Relaxed crystal structures

SmRuAsO (P4/nmm), relaxed in r2SCAN:
{"group": "P4/nmm", "origin": 2, "cell": {"a": 4.058, "c": 8.277}, "sites": [["Sm", "2c", 0.25, 0.25, 0.3654], ["Ru", "2a", 0.75, 0.25, 0], ["As", "2c", 0.25, 0.25, 0.8411], ["O", "2b", 0.75, 0.25, 0.5]]}

LaRuAsO (P4/nmm), relaxed in r2SCAN:
{"group": "P4/nmm", "origin": 2, "cell": {"a": 4.118, "c": 8.59}, "sites": [["La", "2c", 0.25, 0.25, 0.3603], ["Ru", "2a", 0.75, 0.25, 0], ["As", "2c", 0.25, 0.25, 0.851], ["O", "2b", 0.75, 0.25, 0.5]]}

LaRhAsO (P4/nmm), relaxed in PBEsol:
{"group": "P4/nmm", "origin": 2, "cell": {"a": 4.063, "c": 8.515}, "sites": [["La", "2c", 0.25, 0.25, 0.3588], ["Rh", "2a", 0.75, 0.25, 0], ["As", "2c", 0.25, 0.25, 0.8415], ["O", "2b", 0.75, 0.25, 0.5]]}

ZrRuSiAs (P4/nmm), relaxed in r2SCAN:
{"group": "P4/nmm", "origin": 2, "cell": {"a": 3.871, "c": 9.048}, "sites": [["Zr", "2c", 0.25, 0.25, 0.2678], ["Ru", "2a", 0.75, 0.25, 0], ["As", "2c", 0.25, 0.25, 0.836], ["Si", "2b", 0.75, 0.25, 0.5]]}

LiTiReAs (F-43m), relaxed in r2SCAN:
{"group": "F-43m", "cell": {"a": 6.077}, "sites": [["As", "4a", 0, 0, 0], ["Ti", "4b", 0.5, 0.5, 0.5], ["Re", "4c", 0.25, 0.25, 0.25], ["Li", "4d", 0.75, 0.75, 0.75]]}

LiTiRhAs (F-43m), relaxed in r2SCAN:
{"group": "F-43m", "cell": {"a": 6.077}, "sites": [["As", "4a", 0, 0, 0], ["Ti", "4b", 0.5, 0.5, 0.5], ["Rh", "4c", 0.25, 0.25, 0.25], ["Li", "4d", 0.75, 0.75, 0.75]]}

ZrTiAsO (P4/nmm), relaxed in r2SCAN:
{"group": "P4/nmm", "origin": 2, "cell": {"a": 3.719, "c": 8.607}, "sites": [["Zr", "2c", 0.25, 0.25, 0.3605], ["Ti", "2a", 0.75, 0.25, 0], ["As", "2c", 0.25, 0.25, 0.7888], ["O", "2b", 0.75, 0.25, 0.5]]}

ZrTiAsTe (P3m1), relaxed in r2SCAN:
{"group": "P3m1", "cell": {"a": 3.76, "c": 6.975}, "sites": [["Ti", "1a", 0, 0, 0], ["As", "1b", "1/3", "2/3", 0.2142], ["Zr", "1a", 0, 0, 0.4548], ["Te", "1c", "2/3", "1/3", 0.7392]]}

RuRhSiAs (Pmn21), relaxed in PBEsol:
{"group": "Pmn2_1", "cell": {"a": 3.179, "b": 5.62, "c": 6.352}, "sites": [["Ru", "2a", 0, 0.753, 0.203], ["Rh", "2a", 0, 0.2584, 0.3005], ["As", "2a", 0, 0.9339, 0.5609], ["Si", "2a", 0, 0.4459, 0.9372]]}

ZrTiNbAs (I-4), relaxed in r2SCAN:
{"group": "I-4", "cell": {"a": 10.498, "c": 5.279}, "sites": [["Nb", "8g", 0.0802, 0.1019, 0.224], ["Zr", "8g", 0.3548, 0.0261, 0.9847], ["Ti", "8g", 0.18, 0.2147, 0.7532], ["As", "8g", 0.2847, 0.0387, 0.479]]}

TcRhGeAs (Pmn21), relaxed in r2SCAN:
{"group": "Pmn2_1", "cell": {"a": 3.232, "b": 5.874, "c": 6.429}, "sites": [["Tc", "2a", 0, 0.7684, 0.203], ["Rh", "2a", 0, 0.2594, 0.3016], ["As", "2a", 0, 0.9435, 0.5633], ["Ge", "2a", 0, 0.4492, 0.9395]]}

MoRhGeAs (Pmn21), relaxed in r2SCAN:
{"group": "Pmn2_1", "cell": {"a": 3.452, "b": 5.814, "c": 6.427}, "sites": [["Mo", "2a", 0, 0.7714, 0.2], ["Rh", "2a", 0, 0.2595, 0.3103], ["As", "2a", 0, 0.9293, 0.5739], ["Ge", "2a", 0, 0.4514, 0.931]]}

MoRhGeAs (P21/m), relaxed in r2SCAN:
{"group": "P2_1/m", "cell": {"a": 5.748, "b": 3.455, "c": 6.354, "beta": 90.51}, "sites": [["Mo", "2e", 0.0114, 0.25, 0.1814], ["Rh", "2e", 0.5115, 0.25, 0.2995], ["As", "2e", 0.1878, 0.25, 0.5703], ["Ge", "2e", 0.6662, 0.25, 0.9261]]}

LaMoAsO (P4/nmm), relaxed in r2SCAN:
{"group": "P4/nmm", "origin": 2, "cell": {"a": 3.972, "c": 9.507}, "sites": [["La", "2c", 0.25, 0.25, 0.3667], ["Mo", "2a", 0.75, 0.25, 0], ["As", "2c", 0.25, 0.25, 0.8238], ["O", "2b", 0.75, 0.25, 0.5]]}

LaTiAsO (P4/nmm), relaxed in r2SCAN:
{"group": "P4/nmm", "origin": 2, "cell": {"a": 4.145, "c": 9.139}, "sites": [["La", "2c", 0.25, 0.25, 0.3704], ["Ti", "2a", 0.75, 0.25, 0], ["As", "2c", 0.25, 0.25, 0.8349], ["O", "2b", 0.75, 0.25, 0.5]]}

TcRhGeAs (P21/m), relaxed in r2SCAN:
{"group": "P2_1/m", "cell": {"a": 5.827, "b": 3.278, "c": 6.38, "beta": 90.19}, "sites": [["Tc", "2e", 0.0083, 0.25, 0.1974], ["Rh", "2e", 0.5077, 0.25, 0.2974], ["As", "2e", 0.1909, 0.25, 0.5655], ["Ge", "2e", 0.687, 0.25, 0.9354]]}

TcRhGeAs (Pmc21), relaxed in PBEsol:
{"group": "Pmc2_1", "cell": {"a": 3.19, "b": 6.443, "c": 5.816}, "sites": [["Tc", "2a", 0, 0.9498, 0.007], ["Rh", "2b", 0.5, 0.551, 0.9973], ["Ge", "2a", 0, 0.3134, 0.1955], ["As", "2b", 0.5, 0.1891, 0.8133]]}

TcRhGeAs (P21/m), relaxed in PBEsol:
{"group": "P2_1/m", "cell": {"a": 5.831, "b": 3.214, "c": 6.374, "beta": 90.04}, "sites": [["Tc", "2e", 0.0081, 0.25, 0.1972], ["Rh", "2e", 0.5078, 0.25, 0.2996], ["As", "2e", 0.1907, 0.25, 0.5627], ["Ge", "2e", 0.6869, 0.25, 0.9377]]}

TcRhGeAs (P21/m), relaxed in PBEsol:
{"group": "P2_1/m", "cell": {"a": 5.824, "b": 3.197, "c": 6.443, "beta": 89.46}, "sites": [["Tc", "2e", 0.0088, 0.25, 0.1864], ["Rh", "2e", 0.5082, 0.25, 0.2917], ["Ge", "2e", 0.1892, 0.25, 0.5545], ["As", "2e", 0.6974, 0.25, 0.9309]]}

TcRhGeAs (P21/m), relaxed in r2SCAN:
{"group": "P2_1/m", "cell": {"a": 5.813, "b": 3.264, "c": 6.455, "beta": 89.61}, "sites": [["Tc", "2e", 0.0069, 0.25, 0.1867], ["Rh", "2e", 0.506, 0.25, 0.2897], ["Ge", "2e", 0.1879, 0.25, 0.5561], ["As", "2e", 0.6988, 0.25, 0.9271]]}
